Relaxed structures from a DFT study of MeSH adsorbed on diamond(100)-(2×1), with one H on each dimer atom

They can include metastable forms and reference structures, such as a clean host or a free molecule. Learned potentials proposed many of the starting structures, and made any amorphous part.

A slab (C129H36S), relaxed in r2SCAN+rVV10 with the first 64 atoms held:
166
Lattice="10.0616 0 0 0 10.0616 0 0 0 29" pbc="T T F"
H 0 0.053 5.001
H 2.515 0.054 5
H 5.031 0.055 5
H 7.546 0.054 5
H 0 2.539 5.028
H 2.516 2.54 5.028
H 5.031 2.541 5.029
H 7.546 2.54 5.028
H 0 5.085 5
H 2.516 5.085 5
H 5.031 5.085 5.001
H 7.546 5.085 5
H 0 7.57 5.028
H 2.517 7.57 5.029
H 5.031 7.57 5.028
H 7.545 7.57 5.029
C 0 0.473 6.012
C 2.515 0.473 6.011
C 5.031 0.474 6.012
C 7.546 0.473 6.011
C 0 2.096 6.029
C 2.515 2.097 6.029
C 5.031 2.097 6.03
C 7.546 2.097 6.029
C 0 5.504 6.012
C 2.515 5.504 6.012
C 5.031 5.504 6.012
C 7.546 5.504 6.012
C 0 7.127 6.03
C 2.516 7.127 6.03
C 5.031 7.127 6.029
C 7.546 7.127 6.03
C 1.258 0.11 6.818
C 3.773 0.11 6.818
C 6.288 0.11 6.818
C 8.804 0.11 6.818
C 1.258 2.446 6.843
C 3.773 2.446 6.844
C 6.289 2.446 6.844
C 8.804 2.446 6.843
C 1.258 5.141 6.818
C 3.773 5.141 6.819
C 6.288 5.141 6.819
C 8.804 5.141 6.818
C 1.258 7.477 6.843
C 3.774 7.477 6.843
C 6.288 7.477 6.843
C 8.804 7.477 6.843
C 1.258 3.808 7.638
C 3.773 3.808 7.638
C 6.289 3.808 7.638
C 8.804 3.808 7.638
C 1.258 8.839 7.638
C 3.773 8.839 7.638
C 6.288 8.839 7.638
C 8.804 8.839 7.638
C 1.258 1.258 7.823
C 3.773 1.258 7.823
C 6.288 1.258 7.823
C 8.804 1.258 7.823
C 1.258 6.289 7.823
C 3.773 6.289 7.824
C 6.288 6.289 7.824
C 8.804 6.289 7.823
C 0 3.809 8.563
C 2.515 3.809 8.563
C 5.031 3.809 8.563
C 7.546 3.809 8.563
C 0 8.839 8.563
C 2.515 8.839 8.563
C 5.031 8.839 8.563
C 7.546 8.839 8.563
C 0 1.261 8.675
C 2.515 1.261 8.675
C 5.031 1.261 8.675
C 7.546 1.261 8.675
C 0 6.292 8.675
C 2.515 6.292 8.675
C 5.031 6.292 8.675
C 7.546 6.292 8.675
C 0 2.556 9.456
C 2.515 2.556 9.456
C 5.031 2.556 9.456
C 7.546 2.556 9.456
C 0 7.587 9.457
C 2.515 7.587 9.457
C 5.031 7.587 9.457
C 7.546 7.587 9.457
C 0 0.008 9.569
C 2.515 0.008 9.569
C 5.031 0.008 9.569
C 7.546 0.008 9.568
C 0 5.039 9.569
C 2.515 5.039 9.569
C 5.031 5.039 9.569
C 7.546 5.039 9.569
C 1.258 2.558 10.308
C 3.773 2.559 10.307
C 6.289 2.558 10.307
C 8.804 2.558 10.308
C 1.258 7.589 10.308
C 3.773 7.589 10.309
C 6.288 7.589 10.309
C 8.804 7.589 10.308
C 1.258 0.009 10.494
C 3.773 0.009 10.494
C 6.289 0.009 10.494
C 8.804 0.009 10.494
C 1.258 5.04 10.494
C 3.773 5.04 10.494
C 6.289 5.04 10.494
C 8.804 5.04 10.494
C 1.257 1.371 11.288
C 3.773 1.371 11.287
C 6.289 1.371 11.288
C 8.804 1.371 11.288
C 1.258 3.707 11.312
C 3.773 3.707 11.312
C 6.289 3.707 11.312
C 8.804 3.707 11.312
C 1.258 6.402 11.289
C 3.773 6.402 11.29
C 6.288 6.402 11.29
C 8.804 6.402 11.289
C 1.258 8.738 11.313
C 3.773 8.738 11.314
C 6.288 8.738 11.314
C 8.804 8.738 11.313
C 0 1.722 12.102
C 2.515 1.721 12.101
C 5.03 1.721 12.1
C 7.547 1.721 12.102
C 0 3.344 12.119
C 2.515 3.345 12.119
C 5.031 3.345 12.12
C 7.546 3.344 12.118
C 0 6.752 12.103
C 2.515 6.752 12.103
C 5.031 6.751 12.104
C 7.546 6.752 12.103
C 0 8.375 12.12
C 2.515 8.375 12.12
C 5.031 8.375 12.12
C 7.546 8.375 12.12
H 0 1.28 13.104
H 2.511 1.271 13.1
H 5.03 1.271 13.099
H 7.549 1.277 13.103
H 0.001 3.764 13.13
H 2.515 3.77 13.128
H 5.028 3.767 13.13
H 7.548 3.768 13.129
H 0 6.312 13.105
H 2.517 6.311 13.106
H 5.029 6.31 13.106
H 7.546 6.312 13.105
H 0 8.794 13.131
H 2.515 8.793 13.132
H 5.03 8.794 13.132
H 7.546 8.794 13.131
H 3.65 2.353 14.723
H 6.299 2.615 14.857
H 5.816 1.099 15.669
C 5.804 2.186 15.727
S 4.112 2.82 15.895
H 6.335 2.496 16.625

A slab (C129H36S), relaxed in r2SCAN+rVV10 with the first 64 atoms held:
166
Lattice="10.0616 0 0 0 10.0616 0 0 0 29" pbc="T T F"
H 0 0.053 5.001
H 2.515 0.054 5
H 5.031 0.055 5
H 7.546 0.054 5
H 0 2.539 5.028
H 2.516 2.54 5.028
H 5.031 2.541 5.029
H 7.546 2.54 5.028
H 0 5.085 5
H 2.516 5.085 5
H 5.031 5.085 5.001
H 7.546 5.085 5
H 0 7.57 5.028
H 2.517 7.57 5.029
H 5.031 7.57 5.028
H 7.545 7.57 5.029
C 0 0.473 6.012
C 2.515 0.473 6.011
C 5.031 0.474 6.012
C 7.546 0.473 6.011
C 0 2.096 6.029
C 2.515 2.097 6.029
C 5.031 2.097 6.03
C 7.546 2.097 6.029
C 0 5.504 6.012
C 2.515 5.504 6.012
C 5.031 5.504 6.012
C 7.546 5.504 6.012
C 0 7.127 6.03
C 2.516 7.127 6.03
C 5.031 7.127 6.029
C 7.546 7.127 6.03
C 1.258 0.11 6.818
C 3.773 0.11 6.818
C 6.288 0.11 6.818
C 8.804 0.11 6.818
C 1.258 2.446 6.843
C 3.773 2.446 6.844
C 6.289 2.446 6.844
C 8.804 2.446 6.843
C 1.258 5.141 6.818
C 3.773 5.141 6.819
C 6.288 5.141 6.819
C 8.804 5.141 6.818
C 1.258 7.477 6.843
C 3.774 7.477 6.843
C 6.288 7.477 6.843
C 8.804 7.477 6.843
C 1.258 3.808 7.638
C 3.773 3.808 7.638
C 6.289 3.808 7.638
C 8.804 3.808 7.638
C 1.258 8.839 7.638
C 3.773 8.839 7.638
C 6.288 8.839 7.638
C 8.804 8.839 7.638
C 1.258 1.258 7.823
C 3.773 1.258 7.823
C 6.288 1.258 7.823
C 8.804 1.258 7.823
C 1.258 6.289 7.823
C 3.773 6.289 7.824
C 6.288 6.289 7.824
C 8.804 6.289 7.823
C 0 3.808 8.563
C 2.515 3.808 8.563
C 5.031 3.808 8.563
C 7.546 3.808 8.563
C 0 8.84 8.563
C 2.515 8.839 8.563
C 5.031 8.839 8.563
C 7.546 8.839 8.563
C 0 1.261 8.675
C 2.515 1.261 8.675
C 5.031 1.261 8.675
C 7.546 1.261 8.675
C 0 6.292 8.675
C 2.515 6.292 8.675
C 5.031 6.292 8.675
C 7.546 6.292 8.675
C 0 2.556 9.457
C 2.515 2.556 9.457
C 5.031 2.556 9.457
C 7.546 2.555 9.457
C 0 7.587 9.456
C 2.515 7.587 9.457
C 5.031 7.587 9.457
C 7.546 7.587 9.456
C 0 0.008 9.569
C 2.515 0.008 9.569
C 5.031 0.008 9.569
C 7.546 0.008 9.569
C 0 5.039 9.568
C 2.515 5.039 9.569
C 5.031 5.039 9.569
C 7.546 5.039 9.569
C 1.258 2.558 10.308
C 3.773 2.558 10.308
C 6.289 2.558 10.308
C 8.804 2.558 10.308
C 1.258 7.589 10.308
C 3.773 7.589 10.308
C 6.288 7.589 10.308
C 8.804 7.589 10.307
C 1.258 0.009 10.494
C 3.773 0.009 10.494
C 6.288 0.009 10.494
C 8.804 0.009 10.494
C 1.258 5.039 10.494
C 3.773 5.039 10.494
C 6.288 5.039 10.494
C 8.804 5.039 10.494
C 1.258 1.371 11.29
C 3.773 1.371 11.29
C 6.289 1.371 11.29
C 8.804 1.371 11.289
C 1.258 3.707 11.313
C 3.773 3.707 11.314
C 6.289 3.707 11.314
C 8.804 3.707 11.313
C 1.258 6.402 11.288
C 3.773 6.402 11.289
C 6.288 6.402 11.288
C 8.804 6.402 11.288
C 1.258 8.738 11.313
C 3.773 8.738 11.313
C 6.288 8.738 11.313
C 8.804 8.738 11.312
C 0 1.721 12.103
C 2.515 1.721 12.103
C 5.031 1.721 12.103
C 7.546 1.721 12.103
C 0 3.344 12.12
C 2.515 3.344 12.12
C 5.031 3.344 12.12
C 7.546 3.344 12.12
C 0 6.752 12.101
C 2.515 6.752 12.102
C 5.03 6.752 12.102
C 7.546 6.752 12.1
C 0 8.376 12.119
C 2.515 8.375 12.12
C 5.031 8.375 12.119
C 7.546 8.376 12.12
H 2.515 1.281 13.105
H 5.031 1.281 13.105
H 7.547 1.28 13.106
H 10.061 1.28 13.105
H 0 3.763 13.132
H 2.515 3.763 13.131
H 5.031 3.763 13.131
H 7.547 3.763 13.132
H 0.004 6.302 13.1
H 2.515 6.311 13.105
H 5.029 6.308 13.103
H 7.546 6.302 13.099
H 0 8.8 13.129
H 2.515 8.795 13.131
H 5.029 8.799 13.129
H 7.549 8.799 13.13
H 8.897 7.376 14.724
H 6.245 7.625 14.87
H 6.733 6.076 15.613
C 6.743 7.159 15.719
S 8.433 7.788 15.915
H 6.212 7.427 16.631

A slab (C129H36S), relaxed in r2SCAN+rVV10 with the first 64 atoms held:
166
Lattice="10.0616 0 0 0 10.0616 0 0 0 29" pbc="T T F"
H 0 0.053 5.001
H 2.515 0.054 5
H 5.031 0.055 5
H 7.546 0.054 5
H 0 2.539 5.028
H 2.516 2.54 5.028
H 5.031 2.541 5.029
H 7.546 2.54 5.028
H 0 5.085 5
H 2.516 5.085 5
H 5.031 5.085 5.001
H 7.546 5.085 5
H 0 7.57 5.028
H 2.517 7.57 5.029
H 5.031 7.57 5.028
H 7.545 7.57 5.029
C 0 0.473 6.012
C 2.515 0.473 6.011
C 5.031 0.474 6.012
C 7.546 0.473 6.011
C 0 2.096 6.029
C 2.515 2.097 6.029
C 5.031 2.097 6.03
C 7.546 2.097 6.029
C 0 5.504 6.012
C 2.515 5.504 6.012
C 5.031 5.504 6.012
C 7.546 5.504 6.012
C 0 7.127 6.03
C 2.516 7.127 6.03
C 5.031 7.127 6.029
C 7.546 7.127 6.03
C 1.258 0.11 6.818
C 3.773 0.11 6.818
C 6.288 0.11 6.818
C 8.804 0.11 6.818
C 1.258 2.446 6.843
C 3.773 2.446 6.844
C 6.289 2.446 6.844
C 8.804 2.446 6.843
C 1.258 5.141 6.818
C 3.773 5.141 6.819
C 6.288 5.141 6.819
C 8.804 5.141 6.818
C 1.258 7.477 6.843
C 3.774 7.477 6.843
C 6.288 7.477 6.843
C 8.804 7.477 6.843
C 1.258 3.808 7.638
C 3.773 3.808 7.638
C 6.289 3.808 7.638
C 8.804 3.808 7.638
C 1.258 8.839 7.638
C 3.773 8.839 7.638
C 6.288 8.839 7.638
C 8.804 8.839 7.638
C 1.258 1.258 7.823
C 3.773 1.258 7.823
C 6.288 1.258 7.823
C 8.804 1.258 7.823
C 1.258 6.289 7.823
C 3.773 6.289 7.824
C 6.288 6.289 7.824
C 8.804 6.289 7.823
C 0 3.809 8.563
C 2.515 3.809 8.563
C 5.031 3.809 8.563
C 7.546 3.809 8.563
C 0 8.839 8.563
C 2.515 8.839 8.563
C 5.031 8.839 8.563
C 7.546 8.839 8.563
C 0 1.261 8.675
C 2.515 1.261 8.675
C 5.031 1.261 8.675
C 7.546 1.261 8.675
C 0 6.292 8.675
C 2.515 6.292 8.675
C 5.031 6.292 8.675
C 7.546 6.292 8.675
C 0 2.556 9.456
C 2.516 2.556 9.457
C 5.031 2.556 9.457
C 7.546 2.556 9.456
C 0 7.587 9.457
C 2.515 7.587 9.457
C 5.031 7.587 9.457
C 7.546 7.587 9.457
C 0 0.008 9.568
C 2.515 0.008 9.569
C 5.031 0.008 9.569
C 7.546 0.008 9.568
C 0 5.039 9.569
C 2.515 5.039 9.569
C 5.031 5.039 9.569
C 7.546 5.039 9.569
C 1.258 2.558 10.308
C 3.773 2.558 10.308
C 6.288 2.558 10.308
C 8.804 2.558 10.308
C 1.258 7.589 10.308
C 3.773 7.589 10.309
C 6.288 7.589 10.308
C 8.804 7.589 10.308
C 1.258 0.009 10.494
C 3.773 0.009 10.494
C 6.288 0.009 10.494
C 8.804 0.009 10.494
C 1.258 5.04 10.494
C 3.773 5.04 10.495
C 6.289 5.04 10.494
C 8.804 5.04 10.494
C 1.258 1.371 11.288
C 3.773 1.371 11.289
C 6.289 1.371 11.288
C 8.804 1.371 11.288
C 1.258 3.707 11.312
C 3.773 3.707 11.313
C 6.288 3.707 11.313
C 8.804 3.707 11.313
C 1.257 6.402 11.29
C 3.773 6.402 11.29
C 6.289 6.402 11.29
C 8.804 6.402 11.289
C 1.257 8.738 11.313
C 3.773 8.738 11.314
C 6.289 8.738 11.313
C 8.804 8.738 11.313
C 0 1.72 12.102
C 2.515 1.721 12.102
C 5.031 1.721 12.102
C 7.546 1.72 12.102
C 0 3.344 12.118
C 2.515 3.344 12.119
C 5.031 3.344 12.119
C 7.546 3.343 12.119
C 0 6.753 12.103
C 2.515 6.752 12.103
C 5.031 6.753 12.103
C 7.546 6.754 12.103
C -0.001 8.376 12.12
C 2.515 8.375 12.12
C 5.031 8.376 12.12
C 7.546 8.376 12.121
H 2.515 1.279 13.105
H 5.032 1.278 13.104
H 7.548 1.269 13.099
H 10.059 1.27 13.1
H 0.003 3.77 13.128
H 2.515 3.764 13.131
H 5.031 3.764 13.131
H 7.544 3.767 13.129
H -0.001 6.313 13.105
H 2.515 6.312 13.105
H 5.031 6.312 13.105
H 7.547 6.313 13.106
H 2.515 8.795 13.131
H 5.032 8.794 13.131
H 7.551 8.797 13.13
H 10.055 8.797 13.13
H 8.95 2.47 14.824
H 0.037 0.239 15.683
S 8.758 0.231 15.742
C 8.521 2.03 15.722
H 7.444 2.193 15.705
H 8.936 2.495 16.613

A slab (C129H36S), relaxed in r2SCAN+rVV10 with the first 64 atoms held:
166
Lattice="10.0616 0 0 0 10.0616 0 0 0 29" pbc="T T F"
H 0 0.053 5.001
H 2.515 0.054 5
H 5.031 0.055 5
H 7.546 0.054 5
H 0 2.539 5.028
H 2.516 2.54 5.028
H 5.031 2.541 5.029
H 7.546 2.54 5.028
H 0 5.085 5
H 2.516 5.085 5
H 5.031 5.085 5.001
H 7.546 5.085 5
H 0 7.57 5.028
H 2.517 7.57 5.029
H 5.031 7.57 5.028
H 7.545 7.57 5.029
C 0 0.473 6.012
C 2.515 0.473 6.011
C 5.031 0.474 6.012
C 7.546 0.473 6.011
C 0 2.096 6.029
C 2.515 2.097 6.029
C 5.031 2.097 6.03
C 7.546 2.097 6.029
C 0 5.504 6.012
C 2.515 5.504 6.012
C 5.031 5.504 6.012
C 7.546 5.504 6.012
C 0 7.127 6.03
C 2.516 7.127 6.03
C 5.031 7.127 6.029
C 7.546 7.127 6.03
C 1.258 0.11 6.818
C 3.773 0.11 6.818
C 6.288 0.11 6.818
C 8.804 0.11 6.818
C 1.258 2.446 6.843
C 3.773 2.446 6.844
C 6.289 2.446 6.844
C 8.804 2.446 6.843
C 1.258 5.141 6.818
C 3.773 5.141 6.819
C 6.288 5.141 6.819
C 8.804 5.141 6.818
C 1.258 7.477 6.843
C 3.774 7.477 6.843
C 6.288 7.477 6.843
C 8.804 7.477 6.843
C 1.258 3.808 7.638
C 3.773 3.808 7.638
C 6.289 3.808 7.638
C 8.804 3.808 7.638
C 1.258 8.839 7.638
C 3.773 8.839 7.638
C 6.288 8.839 7.638
C 8.804 8.839 7.638
C 1.258 1.258 7.823
C 3.773 1.258 7.823
C 6.288 1.258 7.823
C 8.804 1.258 7.823
C 1.258 6.289 7.823
C 3.773 6.289 7.824
C 6.288 6.289 7.824
C 8.804 6.289 7.823
C 0 3.809 8.563
C 2.515 3.809 8.563
C 5.031 3.808 8.563
C 7.546 3.809 8.563
C 0 8.839 8.563
C 2.515 8.839 8.563
C 5.031 8.839 8.563
C 7.546 8.839 8.563
C 0 1.261 8.675
C 2.515 1.261 8.675
C 5.031 1.261 8.675
C 7.546 1.261 8.675
C 0 6.292 8.675
C 2.515 6.292 8.675
C 5.031 6.292 8.675
C 7.546 6.292 8.675
C 0 2.556 9.457
C 2.515 2.556 9.457
C 5.031 2.556 9.457
C 7.546 2.556 9.457
C 0 7.587 9.456
C 2.515 7.587 9.457
C 5.031 7.587 9.457
C 7.546 7.587 9.457
C 0 0.009 9.569
C 2.515 0.008 9.569
C 5.031 0.008 9.569
C 7.546 0.008 9.569
C 0 5.039 9.569
C 2.515 5.039 9.569
C 5.031 5.039 9.569
C 7.546 5.039 9.569
C 1.258 2.558 10.308
C 3.773 2.558 10.309
C 6.289 2.559 10.308
C 8.804 2.558 10.308
C 1.257 7.589 10.307
C 3.773 7.589 10.308
C 6.289 7.589 10.308
C 8.804 7.589 10.308
C 1.258 0.009 10.494
C 3.773 0.009 10.494
C 6.288 0.009 10.494
C 8.804 0.009 10.494
C 1.258 5.04 10.494
C 3.773 5.04 10.494
C 6.289 5.04 10.494
C 8.804 5.04 10.494
C 1.258 1.371 11.289
C 3.773 1.371 11.29
C 6.289 1.371 11.289
C 8.804 1.371 11.289
C 1.258 3.707 11.313
C 3.773 3.707 11.313
C 6.289 3.707 11.313
C 8.804 3.707 11.313
C 1.257 6.402 11.288
C 3.773 6.402 11.289
C 6.289 6.402 11.289
C 8.804 6.402 11.289
C 1.257 8.737 11.312
C 3.772 8.738 11.313
C 6.289 8.738 11.313
C 8.804 8.738 11.313
C 0 1.721 12.103
C 2.515 1.721 12.103
C 5.031 1.722 12.101
C 7.546 1.721 12.103
C 0 3.344 12.12
C 2.515 3.344 12.12
C 5.031 3.345 12.119
C 7.546 3.344 12.12
C 0 6.753 12.103
C 2.514 6.752 12.101
C 5.031 6.752 12.102
C 7.546 6.752 12.103
C 0 8.376 12.12
C 2.514 8.376 12.12
C 5.031 8.375 12.118
C 7.546 8.375 12.12
H 0.002 1.28 13.105
H 2.509 1.28 13.105
H 5.038 1.285 13.105
H 7.546 1.281 13.105
H 0 3.763 13.131
H 2.515 3.763 13.132
H 5.031 3.763 13.132
H 7.546 3.763 13.131
H 0.001 6.312 13.105
H 2.511 6.305 13.101
H 5.032 6.311 13.105
H 7.546 6.311 13.105
H 0.003 8.795 13.131
H 2.507 8.801 13.128
H 5.036 8.794 13.13
H 7.546 8.795 13.131
H 4.023 0.103 14.678
H 3.418 7.556 14.884
H 4.94 7.912 15.746
C 3.859 8.043 15.751
S 3.411 9.8 15.815
H 3.454 7.593 16.655
